Relaxed crystal structures

Al6Ge5 (R-3c), relaxed in r2SCAN:
{"group": "R-3c", "cell": {"a": 11.456, "c": 11.665}, "sites": [["Al", "36f", 0.0763, 0.2388, 0.4091], ["Ge", "12c", 0, 0, 0.1435], ["Ge", "18e", 0.3498, 0, 0.25]]}

AlGeSe3 (P-31m), relaxed in r2SCAN:
{"group": "P-31m", "cell": {"a": 6.385, "c": 6.986}, "sites": [["Al", "2c", "1/3", "2/3", 0], ["Ge", "2e", 0, 0, 0.1669], ["Se", "6k", 0.3637, 0, 0.2338]]}
